Relaxed point defects in SrGeCuLiSe4 (I-4)

Each is one defect in a periodic cell, named by the atoms that it adds and removes. Nearby atoms may have rearranged, and its site needn't be the most stable one. Unless it was free, the lattice is the bulk crystal's, which may come from another functional.

Cu in place of one Se atom (Cu7Ge6Li6Se23Sr6, charge -3), relaxed in r2SCAN:
48
Lattice="-6.7946 0 8.2987 -6.7946 0 -8.2987 -3.3973 -10.1918 -4.1493" pbc="T T T"
Se -8.739 -8.782 -9.566
Sr -6.796 -6.672 -8.26
Ge -10.156 -10.134 -8.248
Se -11.697 -8.899 -6.943
Se -8.796 -4.795 -6.807
Se -5.486 -8.689 -6.391
Li -10.157 -6.919 -6.081
Cu -6.833 -3.447 -6.098
Cu -7.973 -8.406 -5.758
Se -12.303 -5.342 -5.543
Se -8.039 -1.431 -5.461
Se -5.417 -5.253 -5.423
Ge -6.896 -6.946 -4.259
Sr -3.51 -10.153 -4.205
Sr -10.164 -10.135 -4.157
Ge -13.606 -6.792 -4.21
Sr -10.149 -3.405 -4.081
Se -12.135 -8.027 -2.809
Se -5.239 -8.107 -2.651
Se -8.167 -5.329 -2.738
Se -5.423 -1.388 -2.733
Cu -10.037 -6.793 -2.227
Li -13.487 -3.42 -2.242
Cu -3.396 -0.394 -2.161
Cu -10.282 -0.035 -2.188
Li -6.676 -10.169 -2.081
Cu -3.31 -6.817 -2.074
Li -6.822 -3.409 -1.957
Se -8.762 -8.81 -1.703
Se -1.97 -2.156 -1.35
Se -11.499 -4.834 -1.348
Se -4.663 -4.831 -1.347
Se -8.887 -1.917 -1.3
Sr -6.85 -6.841 -0.218
Ge -10.261 -9.898 0.047
Ge -10.214 -3.374 0.008
Ge -3.371 -3.467 0.067
Se -8.756 -4.731 1.302
Se -11.657 -2.033 1.312
Se -4.786 -2.083 1.372
Cu -6.829 -3.327 2.043
Li -10.134 -0.032 1.999
Li -10.318 -6.773 2.172
Se -8.143 -8.24 2.746
Se -8.104 -1.382 2.779
Sr -10.185 -3.347 4.068
Se -5.366 -1.345 5.398
Se -8.229 -5.478 5.452

Cu in place of one Se atom (Cu7Ge6Li6Se23Sr6, charge -2, atomic moments summing to 0.7 μB), loosely relaxed in r2SCAN:
48
Lattice="-6.7946 0 8.2987 -6.7946 0 -8.2987 -3.3973 -10.1918 -4.1493" pbc="T T T"
Se -8.867 -8.683 -9.673
Sr -6.799 -0.016 -8.255
Ge -10.133 -10.147 -8.192
Se -11.669 -8.76 -6.904
Se -8.867 -4.868 -6.826
Li -10.444 -6.722 -6.093
Cu -6.879 -3.378 -6.032
Cu -7.603 -8.818 -5.71
Se -12.406 -5.228 -5.46
Se -8.144 -1.416 -5.547
Se -5.589 -5.299 -5.438
Ge -7.042 -6.971 -4.368
Ge -13.68 -6.813 -4.264
Sr -3.454 -3.358 -4.179
Sr -10.129 -3.359 -4.126
Se -5.392 -8.079 -2.892
Se -12.183 -7.992 -2.835
Se -8.191 -5.424 -2.836
Se -12.068 -1.456 -2.759
Li -13.415 -3.578 -2.54
Cu -10.097 -6.804 -2.173
Cu -3.467 -6.797 -2.23
Se -5.084 -0.821 -2.206
Cu -2.693 -0.565 -2.188
Cu -10.203 -0.017 -2.15
Li -13.588 -10.135 -1.995
Li -6.793 -3.335 -1.977
Se -8.781 -8.8 -1.675
Se -11.451 -4.845 -1.379
Se -4.732 -4.781 -1.421
Se -8.825 -1.936 -1.297
Se -1.711 -2.363 -1.193
Sr -6.878 -6.845 -0.217
Sr -13.651 -6.588 -0.164
Ge -10.204 -3.379 -0.003
Ge -3.399 -3.512 0.05
Ge -10.118 -9.967 0.184
Sr -6.898 -0.046 0.235
Se -8.8 -4.722 1.335
Se -4.795 -2.164 1.407
Se -11.602 -2.092 1.405
Se -12.194 -8.596 1.546
Li -3.347 -0.008 1.94
Cu -6.936 -3.249 2.082
Li -10.392 -6.784 2.169
Se -8.192 -8.241 2.664
Se -8.161 -1.349 2.945
Se -8.317 -5.501 5.375

Cu in place of one Sr atom (Cu7Ge6Li6Se24Sr5, charge -1), relaxed in r2SCAN:
48
Lattice="-6.7946 0 8.2987 -6.7946 0 -8.2987 -3.3973 -10.1918 -4.1493" pbc="T T T"
Se -8.936 -8.763 -9.57
Se -8.783 -4.727 -7.017
Se -11.683 -8.939 -6.902
Cu -6.76 -10.172 -6.325
Li -10.184 -6.855 -6.313
Cu -6.834 -3.403 -6.288
Se -12.318 -5.47 -5.576
Se -8.096 -8.267 -5.518
Se -5.501 -5.385 -5.545
Se -8.16 -1.554 -5.422
Ge -6.753 -6.85 -4.193
Sr -10.259 -3.504 -4.171
Ge -6.886 -0.07 -4.15
Ge -13.613 -6.834 -4.141
Cu -2.985 -8.531 -3.578
Se -5.251 -8.155 -2.876
Se -12.167 -8.129 -2.794
Se -8.187 -5.561 -2.81
Se -14.934 -5.434 -2.756
Se -5.379 -1.294 -2.796
Li -6.831 -3.401 -2.187
Cu -10.169 -6.853 -2.114
Cu -3.365 -6.575 -2.111
Cu -10.227 -0.078 -2.077
Se -8.838 -8.83 -1.452
Li -13.425 -3.072 -1.547
Se -11.466 -4.872 -1.362
Se -2.139 -1.957 -1.41
Se -4.809 -4.837 -1.346
Se -8.888 -2.045 -1.329
Ge -3.416 -3.398 -0.081
Sr -6.831 -6.867 -0.043
Sr -13.57 -6.819 -0.037
Ge -10.195 -3.462 0.049
Sr -6.815 -0.055 -0.009
Se -11.629 -8.923 1.206
Se -4.839 -2.163 1.338
Se -11.672 -2.146 1.317
Se -8.771 -4.813 1.381
Li -3.252 -0.128 1.799
Li -10.307 -0.025 1.936
Cu -6.831 -3.444 2.027
Li -10.264 -6.957 2.187
Se -8.121 -1.46 2.717
Se -8.215 -8.374 2.982
Sr -10.178 -3.393 4.137
Ge -6.774 -0.05 4.069
Se -5.305 -1.34 5.369

Cu in place of one Ge atom (Cu7Ge5Li6Se24Sr6, charge -3), loosely relaxed in r2SCAN:
48
Lattice="-6.7946 0 8.2987 -6.7946 0 -8.2987 -3.3973 -10.1918 -4.1493" pbc="T T T"
Se -8.791 -8.774 -9.612
Sr -6.866 -6.861 -8.38
Sr -6.807 -0.012 -7.838
Se -8.81 -4.786 -6.959
Se -11.662 -8.818 -6.949
Cu -13.571 -10.073 -6.299
Li -10.263 -6.854 -6.329
Cu -6.883 -3.344 -6.156
Se -8.037 -8.213 -5.562
Se -12.324 -5.328 -5.524
Se -5.487 -5.324 -5.462
Se -8.202 -1.469 -5.47
Sr -10.157 -3.371 -4.256
Ge -13.603 -6.798 -4.171
Ge -6.79 -6.796 -4.149
Sr -3.411 -3.341 -4.05
Cu -6.802 -0.038 -4.101
Se -12.083 -8.097 -2.899
Se -8.219 -5.464 -2.805
Se -5.312 -1.4 -2.786
Se -5.402 -8.038 -2.695
Li -6.719 -3.372 -2.168
Li -13.594 -10.122 -2.05
Cu -10.185 -6.755 -2.143
Li -13.517 -3.352 -2.105
Cu -3.424 -0.093 -2.13
Cu -3.28 -6.867 -1.958
Se -8.895 -8.734 -1.371
Se -4.643 -4.886 -1.355
Se -8.96 -1.998 -1.444
Se -11.536 -4.846 -1.33
Se -1.955 -1.975 -1.258
Sr -6.807 -0.019 -0.427
Ge -10.194 -10.178 -0.023
Ge -10.202 -3.405 -0.014
Ge -3.379 -3.397 -0.014
Sr -6.756 -6.855 0.077
Se -11.645 -8.908 1.34
Se -8.761 -4.718 1.326
Se -4.882 -2.093 1.276
Se -11.568 -2.157 1.447
Cu -6.83 -3.366 2.029
Li -10.251 -6.786 2.088
Li -3.39 -0.066 2.151
Se -8.111 -1.419 2.778
Se -8.243 -8.21 2.894
Se -5.311 -1.262 5.446
Se -8.139 -5.421 5.506

Cu in place of one Ge atom (Cu7Ge5Li6Se24Sr6, charge -2, atomic moments summing to 0.8 μB), loosely relaxed in r2SCAN:
48
Lattice="-6.7946 0 8.2987 -6.7946 0 -8.2987 -3.3973 -10.1918 -4.1493" pbc="T T T"
Se -8.826 -8.689 -9.541
Sr -6.81 -0.011 -7.874
Se -11.727 -8.855 -7.058
Se -8.807 -4.764 -6.959
Li -10.258 -6.891 -6.446
Cu -13.613 -10.077 -6.286
Cu -6.872 -3.412 -6.16
Se -8.049 -8.233 -5.56
Se -12.326 -5.372 -5.559
Se -5.476 -5.371 -5.473
Se -8.152 -1.553 -5.355
Ge -13.6 -6.808 -4.171
Sr -10.209 -3.443 -4.218
Ge -6.793 -6.822 -4.148
Sr -3.379 -3.385 -4.108
Cu -6.786 -0.017 -4.133
Se -12.089 -8.104 -2.893
Se -5.256 -1.356 -2.881
Se -8.21 -5.481 -2.801
Se -5.391 -8.051 -2.693
Li -6.75 -3.319 -2.298
Cu -10.201 -6.749 -2.129
Li -13.543 -3.338 -2.096
Cu -3.386 -0.081 -2.117
Li -13.616 -10.122 -1.955
Cu -3.305 -6.795 -1.968
Se -8.899 -8.742 -1.385
Se -11.518 -4.818 -1.351
Se -4.665 -4.822 -1.377
Se -8.962 -1.979 -1.429
Se -1.971 -1.936 -1.238
Sr -6.803 -0.021 -0.336
Ge -10.193 -10.181 -0.033
Sr -13.6 -6.806 -0.038
Sr -6.798 -6.798 0.014
Ge -10.196 -3.392 -0.004
Ge -3.384 -3.378 -0.008
Se -11.622 -8.905 1.342
Se -8.763 -4.713 1.336
Se -4.861 -2.079 1.303
Se -11.595 -2.153 1.441
Cu -6.81 -3.376 2.039
Li -10.222 -6.815 2.07
Li -3.356 -0.071 2.31
Se -8.106 -1.421 2.769
Se -8.231 -8.249 2.916
Se -5.328 -1.279 5.44
Se -8.14 -5.432 5.509

Ge in place of one Se atom (Cu6Ge7Li6Se23Sr6, charge -2), loosely relaxed in r2SCAN:
48
Lattice="-6.7946 0 8.2987 -6.7946 0 -8.2987 -3.3973 -10.1918 -4.1493" pbc="T T T"
Se -8.817 -8.814 -9.658
Sr -6.868 -6.719 -8.337
Se -11.625 -8.928 -6.944
Se -8.759 -4.733 -6.838
Se -5.507 -8.825 -6.687
Li -10.173 -6.854 -6.311
Cu -6.812 -3.346 -6.164
Ge -7.965 -8.318 -5.62
Se -8.131 -1.376 -5.57
Se -12.278 -5.359 -5.544
Se -5.416 -5.209 -5.402
Ge -13.577 -6.797 -4.207
Ge -6.747 -6.822 -4.216
Ge -6.795 -0.017 -4.174
Sr -10.155 -3.378 -4.111
Se -12.133 -8.056 -2.818
Se -5.204 -7.995 -2.779
Se -8.137 -5.444 -2.789
Se -12.137 -1.368 -2.806
Se -5.458 -1.44 -2.822
Li -6.823 -10.032 -2.702
Cu -10.052 -6.846 -2.147
Cu -3.251 -6.761 -2.078
Li -13.478 -3.402 -2.107
Cu -10.238 -0.035 -2.109
Li -6.798 -3.448 -2.005
Se -8.775 -8.816 -1.524
Cu -3.685 -0.292 -1.55
Se -11.44 -4.883 -1.351
Se -4.666 -4.869 -1.29
Se -2.074 -2.071 -1.298
Se -8.854 -1.97 -1.325
Sr -6.833 -6.883 -0.125
Ge -10.181 -3.406 -0.003
Ge -10.242 -9.958 0.15
Ge -3.392 -3.463 0.079
Sr -6.765 -0.025 0.061
Se -8.743 -4.718 1.34
Se -11.61 -2.07 1.318
Se -4.785 -2.132 1.425
Li -10.398 -6.825 2.071
Cu -6.833 -3.33 2.09
Li -10.117 -0.021 2.061
Se -8.126 -8.223 2.737
Se -8.086 -1.371 2.851
Sr -10.225 -10.183 4.074
Sr -10.133 -3.324 4.128
Se -8.171 -5.45 5.464

Ge in place of one Se atom (Cu6Ge7Li6Se23Sr6, charge -1, atomic moments summing to 0.5 μB), loosely relaxed in r2SCAN:
48
Lattice="-6.7946 0 8.2987 -6.7946 0 -8.2987 -3.3973 -10.1918 -4.1493" pbc="T T T"
Se -8.844 -8.795 -9.631
Sr -6.79 -6.776 -8.281
Se -11.662 -8.931 -6.976
Se -8.76 -4.731 -6.899
Cu -13.628 -10.188 -6.315
Li -10.253 -6.811 -6.279
Cu -6.783 -3.432 -6.213
Cu -6.926 -10.18 -5.967
Ge -8.175 -8.263 -5.534
Se -12.298 -5.36 -5.526
Se -5.417 -5.335 -5.462
Se -8.089 -1.44 -5.532
Ge -13.585 -6.806 -4.172
Ge -6.795 -6.847 -4.206
Sr -3.403 -3.398 -4.152
Ge -6.791 -0.03 -4.153
Sr -3.438 -10.166 -4.132
Sr -10.157 -3.431 -4.128
Se -12.128 -8.072 -2.809
Se -5.394 -1.38 -2.803
Se -5.297 -8.043 -2.733
Se -8.13 -5.455 -2.744
Li -6.779 -10.136 -2.176
Cu -10.113 -6.754 -2.165
Cu -3.344 -6.774 -2.084
Li -13.568 -3.398 -2.082
Li -6.792 -3.407 -2.048
Se -8.89 -8.764 -1.422
Se -11.504 -4.836 -1.357
Se -8.904 -1.975 -1.374
Se -4.67 -4.808 -1.319
Se -2.072 -1.976 -1.348
Sr -6.811 -6.817 -0.072
Ge -10.211 -10.143 0.009
Ge -10.197 -3.403 -0.012
Ge -3.363 -3.395 0.029
Sr -6.806 -0.052 -0.004
Se -8.749 -4.704 1.337
Se -11.623 -2.088 1.331
Se -11.733 -8.949 1.432
Se -4.791 -2.099 1.391
Cu -6.798 -3.367 2.029
Li -10.175 -0.006 2.036
Li -10.232 -6.806 2.074
Se -8.122 -8.229 2.79
Se -8.11 -1.426 2.808
Se -8.199 -5.494 5.506
Se -5.374 -1.318 5.48

Ge in place of one Cu atom (Cu5Ge7Li6Se24Sr6, charge +3), relaxed in r2SCAN:
48
Lattice="-6.7946 0 8.2987 -6.7946 0 -8.2987 -3.3973 -10.1918 -4.1493" pbc="T T T"
Se -8.89 -8.633 -9.466
Ge -10.334 -10.178 -8.227
Se -11.669 -8.828 -6.873
Se -8.663 -4.74 -6.898
Cu -13.622 -10.158 -6.231
Cu -6.739 -10.147 -6.239
Cu -6.769 -3.371 -6.216
Li -10.19 -6.793 -6.089
Se -5.43 -5.295 -5.453
Se -8.106 -1.409 -5.529
Se -7.995 -8.212 -5.396
Se -12.4 -5.358 -5.4
Ge -13.592 -6.936 -4.142
Ge -6.783 -6.658 -4.129
Sr -10.17 -3.466 -4.129
Se -5.21 -8.099 -2.922
Se -5.337 -1.189 -2.823
Se -12.147 -8.083 -2.712
Se -8.152 -5.464 -2.653
Li -13.515 -3.319 -2.173
Li -6.894 -3.236 -2.23
Cu -10.177 -6.74 -2.091
Ge -3.398 -6.814 -2.035
Se -2.156 -2.066 -1.503
Se -8.877 -8.733 -1.411
Se -11.516 -4.809 -1.402
Se -8.914 -1.908 -1.334
Se -4.695 -5.013 -1.138
Ge -10.166 -10.188 -0.07
Ge -10.231 -3.37 -0.04
Sr -6.732 -0.002 0.014
Sr -13.394 -6.782 0.134
Ge -3.262 -3.434 0.055
Sr -6.997 -6.829 0.191
Se -4.851 -2.254 1.306
Se -11.662 -2.049 1.309
Se -11.554 -8.934 1.375
Se -8.858 -4.679 1.37
Li -10.031 -0.097 1.623
Cu -6.873 -3.445 2.026
Li -10.204 -6.801 2.14
Li -3.567 -0.226 2.382
Se -8.04 -1.406 2.69
Se -8.184 -8.306 2.875
Sr -10.209 -3.182 3.969
Se -8.367 -5.521 5.391
Se -5.301 -1.302 5.381
Sr -6.853 -0.21 8.121

Ge in place of one Cu atom (Cu5Ge7Li6Se24Sr6, charge +1), loosely relaxed in r2SCAN:
48
Lattice="-6.7946 0 8.2987 -6.7946 0 -8.2987 -3.3973 -10.1918 -4.1493" pbc="T T T"
Se -8.972 -8.656 -9.706
Ge -10.279 -10.154 -8.339
Se -11.642 -8.858 -6.919
Se -8.705 -4.717 -6.931
Cu -13.591 -10.112 -6.189
Cu -6.812 -10.148 -6.249
Li -10.19 -6.786 -6.231
Cu -6.754 -3.453 -6.196
Se -8.133 -8.203 -5.512
Se -12.275 -5.387 -5.515
Se -8.124 -1.472 -5.505
Se -5.452 -5.418 -5.369
Sr -10.173 -10.183 -4.145
Ge -13.528 -6.766 -4.086
Ge -6.866 -6.836 -4.089
Sr -10.212 -3.457 -4.117
Se -5.343 -1.214 -2.889
Ge -3.404 -6.791 -2.826
Se -12.093 -1.252 -2.798
Se -5.623 -8.295 -2.685
Se -12.129 -8.091 -2.742
Se -8.213 -5.478 -2.726
Se -14.769 -5.315 -2.677
Li -13.593 -10.19 -2.181
Li -6.769 -3.346 -2.154
Cu -10.188 -6.762 -2.047
Li -13.437 -3.26 -1.964
Se -4.642 -4.962 -1.402
Se -2.12 -1.982 -1.421
Se -8.923 -8.765 -1.332
Se -11.47 -4.808 -1.304
Se -8.872 -1.937 -1.331
Sr -13.53 -6.804 0.037
Sr -6.865 -6.815 0.049
Ge -3.326 -3.469 -0.048
Ge -10.161 -3.378 0.023
Sr -0.09 -0.08 0.012
Se -4.859 -2.217 1.248
Se -11.607 -8.907 1.426
Se -8.778 -4.697 1.415
Se -11.629 -2.106 1.379
Li -10.191 -6.799 2.081
Cu -6.809 -3.42 2.072
Li -3.566 -0.182 2.225
Se -8.067 -1.426 2.777
Se -8.146 -8.196 2.95
Sr -10.141 -3.316 4.112
Ge -6.807 0.001 4.168

One interstitial Li atom (Cu15Ge15Li16Se60Sr15, charge +1), relaxed in r2SCAN:
121
Lattice="13.5891 6.7946 0 -6.7946 13.5891 0 3.3973 10.1918 12.448" pbc="T T T"
Ge 3.414 3.399 0.004
Sr 0.004 6.794 0
Ge -3.407 10.192 0.001
Sr 0.009 13.586 0.014
Sr 6.796 20.386 0.017
Se 4.823 8.884 1.336
Se 8.772 11.492 1.34
Se 1.981 4.691 1.363
Se -1.977 8.892 1.356
Se 11.626 8.89 1.363
Se 1.967 11.486 1.369
Se -1.954 15.686 1.361
Se 4.823 15.667 1.356
Se 1.976 18.292 1.363
Se 8.753 18.276 1.368
Cu 6.799 10.185 1.911
Cu 0.009 3.397 2.071
Li 3.4 6.787 2.069
Li 10.189 6.811 2.102
Cu -0.011 10.191 2.073
Li -3.395 13.585 2.077
Li 3.407 13.562 2.105
Li 10.197 13.591 2.069
Cu 0.008 16.987 2.072
Cu 6.781 16.98 2.072
Se 5.513 5.381 2.776
Se 1.295 8.214 2.765
Se -1.292 12.16 2.789
Se 12.305 12.169 2.764
Se -5.49 15.018 2.791
Se 1.312 15.016 2.792
Se 8.089 15.002 2.779
Se 5.493 18.956 2.788
Se 8.095 8.305 2.88
Se 5.511 12.071 2.88
Ge 0.001 6.796 4.143
Sr -3.392 16.986 4.14
Sr 3.402 16.986 4.139
Sr 10.198 16.985 4.141
Ge 6.788 6.795 4.172
Sr 3.271 10.162 4.157
Sr 10.325 10.217 4.158
Ge 0 13.594 4.153
Ge 6.811 13.586 4.175
Ge 6.799 20.38 4.15
Li 6.785 10.206 4.639
Se 1.435 5.503 5.505
Se 5.385 8.14 5.525
Se 8.214 12.238 5.528
Se 1.423 12.293 5.525
Se -1.433 14.886 5.513
Se 5.362 14.897 5.503
Se 12.159 14.875 5.512
Se 1.435 19.065 5.499
Se 8.229 19.079 5.506
Se 5.375 21.67 5.532
Cu 3.405 6.811 6.215
Li -0.02 10.189 6.24
Cu 3.397 13.593 6.22
Cu 10.188 13.572 6.225
Li -0.003 16.967 6.199
Li 6.801 16.998 6.198
Cu 3.392 20.379 6.224
Cu 10.189 20.382 6.221
Li 6.819 23.777 6.238
Se 2.086 8.76 6.94
Se 4.732 11.618 6.921
Se 11.513 11.621 6.945
Se 2.105 15.56 6.934
Se 8.905 15.557 6.913
Se -2.1 18.415 6.915
Se 4.699 18.414 6.94
Se 11.497 18.417 6.934
Se 2.074 22.356 6.92
Se 8.899 22.351 6.929
Li 6.786 10.185 7.72
Ge 3.395 10.206 8.272
Sr 0 13.591 8.3
Sr 13.595 13.589 8.307
Sr 6.77 13.712 8.292
Ge 3.398 16.986 8.3
Ge 10.197 16.983 8.289
Sr 0.035 20.261 8.293
Sr 6.803 20.385 8.303
Ge 3.403 23.766 8.276
Ge 10.191 23.784 8.289
Se 8.682 11.481 9.561
Se 11.619 15.672 9.649
Se -1.888 22.486 9.558
Se 11.624 22.483 9.648
Se 1.978 11.473 9.673
Se 4.816 15.694 9.677
Se 1.982 18.273 9.683
Se 8.764 18.277 9.654
Se 4.819 22.486 9.666
Se 8.767 25.085 9.655
Li 10.172 13.575 10.335
Li 10.213 27.185 10.337
Li 3.393 13.588 10.37
Cu -0.004 16.982 10.369
Cu 6.793 16.992 10.369
Cu 13.585 16.972 10.37
Li 3.401 20.381 10.376
Li 10.194 20.381 10.362
Cu 6.793 23.789 10.369
Cu -0.005 23.782 10.491
Se 5.499 12.167 11.099
Se 1.304 15.014 11.083
Se 8.102 15.019 11.077
Se 12.296 18.945 11.078
Se -1.298 18.955 11.075
Se 5.5 18.96 11.082
Se 1.304 21.814 11.105
Se 8.099 21.823 11.084
Se 5.486 25.751 11.082
Se 8.116 28.606 11.088
Sr 10.193 16.978 12.424
Ge 6.794 20.394 12.436
Ge 13.597 20.372 12.435
Sr 10.202 23.787 12.423
Ge 6.798 27.177 12.442

One Li vacancy (Cu15Ge15Li14Se60Sr15, charge -1), relaxed in r2SCAN:
119
Lattice="13.5891 6.7946 0 -6.7946 13.5891 0 3.3973 10.1918 12.448" pbc="T T T"
Ge 3.398 3.403 0.011
Sr 0.006 6.801 0.011
Sr 6.796 6.797 0.001
Ge -3.399 10.196 0.003
Ge 10.186 10.194 0.011
Sr 6.791 20.383 0.01
Se 4.818 15.68 1.349
Se 1.966 4.698 1.372
Se -1.977 8.889 1.364
Se 4.822 8.884 1.358
Se 11.614 8.886 1.367
Se 1.968 11.493 1.355
Se 8.76 11.491 1.378
Se -1.976 15.682 1.372
Se 1.962 18.287 1.364
Se 8.763 18.285 1.37
Cu -0.01 3.397 2.084
Li 3.393 6.791 2.108
Li 10.189 6.794 2.107
Cu -0.01 10.198 2.074
Cu 6.786 10.191 2.077
Li -3.409 13.593 2.1
Li 3.394 13.588 2.06
Li 10.196 13.583 2.099
Cu -0.01 16.984 2.078
Cu 6.787 16.982 2.074
Se 5.49 5.357 2.803
Se 1.305 8.244 2.78
Se 8.103 8.239 2.807
Se -1.294 12.169 2.785
Se 5.482 12.161 2.777
Se 12.31 12.184 2.781
Se -5.513 15.003 2.785
Se 1.316 15.022 2.783
Se 8.09 15.017 2.789
Se 5.493 18.942 2.777
Ge 6.793 6.798 4.149
Ge 0.008 13.599 4.149
Ge 6.782 13.585 4.147
Ge 0.03 6.803 4.165
Sr 3.397 10.189 4.153
Sr 10.273 10.198 4.206
Sr -3.477 16.988 4.205
Sr 3.4 16.995 4.154
Sr 10.192 16.99 4.152
Ge 6.762 20.384 4.165
Se 1.435 5.513 5.53
Se 5.362 8.093 5.518
Se 1.429 12.281 5.506
Se 8.214 12.294 5.505
Se -1.426 14.881 5.512
Se 5.359 14.891 5.511
Se 12.156 14.894 5.503
Se 1.427 19.08 5.511
Se 8.221 19.076 5.497
Se 5.351 21.66 5.536
Cu 3.378 6.79 6.145
Li -0.003 10.177 6.236
Li 6.807 10.19 6.218
Cu 3.389 13.589 6.226
Li -0.016 16.987 6.217
Li 6.794 16.999 6.234
Cu 3.404 20.386 6.15
Cu 10.191 13.575 6.302
Cu 10.182 20.396 6.304
Se 2.107 8.773 6.94
Se 4.705 11.628 6.945
Se 11.473 11.636 6.922
Se 2.095 15.559 6.942
Se 8.894 15.559 6.934
Se 4.695 18.412 6.946
Se 11.495 18.42 6.939
Se 8.916 22.345 6.918
Se -2.088 18.42 6.955
Se 2.094 22.354 6.951
Sr 13.594 13.512 8.248
Sr 6.795 20.469 8.248
Ge 3.389 10.207 8.304
Sr -0.004 13.596 8.298
Sr 6.803 13.59 8.297
Ge 3.404 16.981 8.305
Ge 10.19 16.99 8.302
Sr 0.001 20.387 8.3
Ge 3.391 23.817 8.288
Ge 10.195 23.755 8.287
Se 11.628 15.677 9.643
Se 8.747 18.291 9.65
Se 1.962 11.503 9.675
Se 8.742 11.493 9.677
Se 4.824 15.669 9.668
Se 1.97 18.281 9.669
Se -1.978 22.483 9.661
Se 4.802 22.497 9.667
Se 11.634 22.476 9.671
Se 8.779 25.06 9.674
Li 10.191 13.586 10.345
Li 10.188 20.383 10.345
Li 3.395 13.587 10.393
Cu -0.002 16.989 10.377
Cu 6.786 16.985 10.374
Cu 13.581 16.984 10.375
Li 3.4 20.391 10.356
Cu -0.014 23.777 10.377
Cu 6.787 23.779 10.367
Li 10.184 27.169 10.356
Se 5.494 12.166 11.096
Se 1.305 15.019 11.101
Se 8.101 15.022 11.092
Se 14.892 15.018 11.08
Se -1.298 18.963 11.085
Se 5.496 18.959 11.073
Se 12.287 18.957 11.087
Se 1.303 21.812 11.09
Se 8.101 21.814 11.084
Se 5.492 25.752 11.08
Ge 6.795 20.384 12.439
Sr 3.395 23.788 12.443
Sr 10.197 23.779 12.442
Ge 6.789 27.183 12.44

One Cu vacancy (Cu14Ge15Li15Se60Sr15, charge -1), relaxed in r2SCAN:
119
Lattice="13.5891 6.7946 0 -6.7946 13.5891 0 3.3973 10.1918 12.448" pbc="T T T"
Ge 3.403 3.463 0.031
Sr 6.799 6.799 0.002
Ge 10.192 10.138 0.03
Sr 0.016 6.741 0.055
Sr 13.58 6.855 0.056
Se -1.968 8.902 1.336
Se 8.75 11.491 1.339
Se -1.955 15.686 1.333
Se 4.825 15.677 1.347
Se 8.761 18.273 1.343
Se 2.031 4.737 1.413
Se 4.828 8.898 1.356
Se 11.556 8.851 1.406
Se 1.968 11.498 1.353
Se 1.966 18.279 1.362
Li 3.411 6.787 2.06
Li 10.18 6.803 2.06
Cu -0.002 10.186 2.074
Cu 6.798 10.195 2.065
Li -3.402 13.575 2.077
Li 3.398 13.589 2.071
Li 10.201 13.602 2.079
Cu -0.01 16.988 2.068
Cu 6.788 16.993 2.075
Se 12.255 12.226 2.727
Se -5.446 14.958 2.731
Se 5.511 5.371 2.798
Se 1.304 8.241 2.805
Se 8.089 8.229 2.802
Se -1.289 12.161 2.78
Se 5.493 12.165 2.788
Se 1.311 15.022 2.794
Se 8.093 15.024 2.784
Se 5.501 18.947 2.8
Ge -0.058 6.802 4.107
Sr 3.399 10.194 4.147
Sr 10.253 10.209 4.085
Ge -0.003 13.597 4.149
Ge 6.8 13.589 4.149
Sr -3.449 16.978 4.087
Sr 3.405 16.994 4.147
Sr 10.197 16.99 4.138
Ge 6.857 20.385 4.106
Ge 6.796 6.801 4.161
Se 1.394 5.506 5.478
Se 5.355 8.09 5.524
Se 1.427 12.29 5.507
Se 8.236 12.282 5.496
Se -1.441 14.893 5.504
Se 5.367 14.886 5.513
Se 12.161 14.911 5.526
Se 1.438 19.087 5.517
Se 8.223 19.06 5.52
Se 5.4 21.671 5.482
Cu 3.363 6.786 6.201
Li 0.002 10.194 6.223
Li 6.805 10.188 6.201
Cu 3.392 13.591 6.222
Cu 10.195 13.595 6.217
Li -0.009 16.99 6.201
Li 6.794 16.983 6.223
Cu 3.424 20.392 6.197
Cu 10.181 20.38 6.218
Li 6.795 23.782 6.194
Se 2.103 8.774 6.931
Se 4.706 11.626 6.936
Se 11.501 11.623 6.931
Se 2.098 15.562 6.933
Se 8.89 15.56 6.934
Se -2.1 18.425 6.924
Se 4.702 18.412 6.935
Se 11.503 18.42 6.939
Se 2.11 22.348 6.919
Se 8.891 22.357 6.926
Ge 3.403 10.197 8.302
Sr 0.001 13.594 8.309
Sr 6.801 13.591 8.308
Sr 13.595 13.594 8.281
Ge 3.395 16.992 8.302
Ge 10.193 16.99 8.294
Sr 0.004 20.387 8.295
Sr 6.795 20.386 8.28
Ge 3.399 23.78 8.284
Ge 10.191 23.789 8.285
Se 11.621 15.679 9.649
Se 1.97 11.494 9.663
Se 8.771 11.489 9.657
Se 4.825 15.683 9.656
Se 1.962 18.277 9.671
Se 8.762 18.292 9.655
Se -1.962 22.488 9.663
Se 4.825 22.476 9.65
Se 11.611 22.479 9.65
Se 8.762 25.083 9.658
Li 3.399 13.589 10.385
Li 10.195 13.587 10.366
Cu 0.004 16.955 10.384
Cu 6.796 16.981 10.372
Cu 13.58 16.992 10.373
Li 3.394 20.374 10.388
Li 10.189 20.385 10.367
Cu -0.012 23.811 10.386
Cu 6.79 23.782 10.366
Li 10.197 27.187 10.388
Se 5.513 12.2 11.104
Se 1.294 14.987 11.107
Se 8.124 15.023 11.067
Se 14.9 15.033 11.092
Se -1.291 18.947 11.065
Se 5.493 18.946 11.087
Se 12.271 18.959 11.063
Se 1.301 21.826 11.07
Se 8.097 21.815 11.08
Se 5.501 25.755 11.076
Ge 0.001 20.387 12.427
Ge 6.792 20.384 12.439
Sr 3.399 23.787 12.441
Sr 10.199 23.78 12.441
Ge 6.8 27.184 12.44
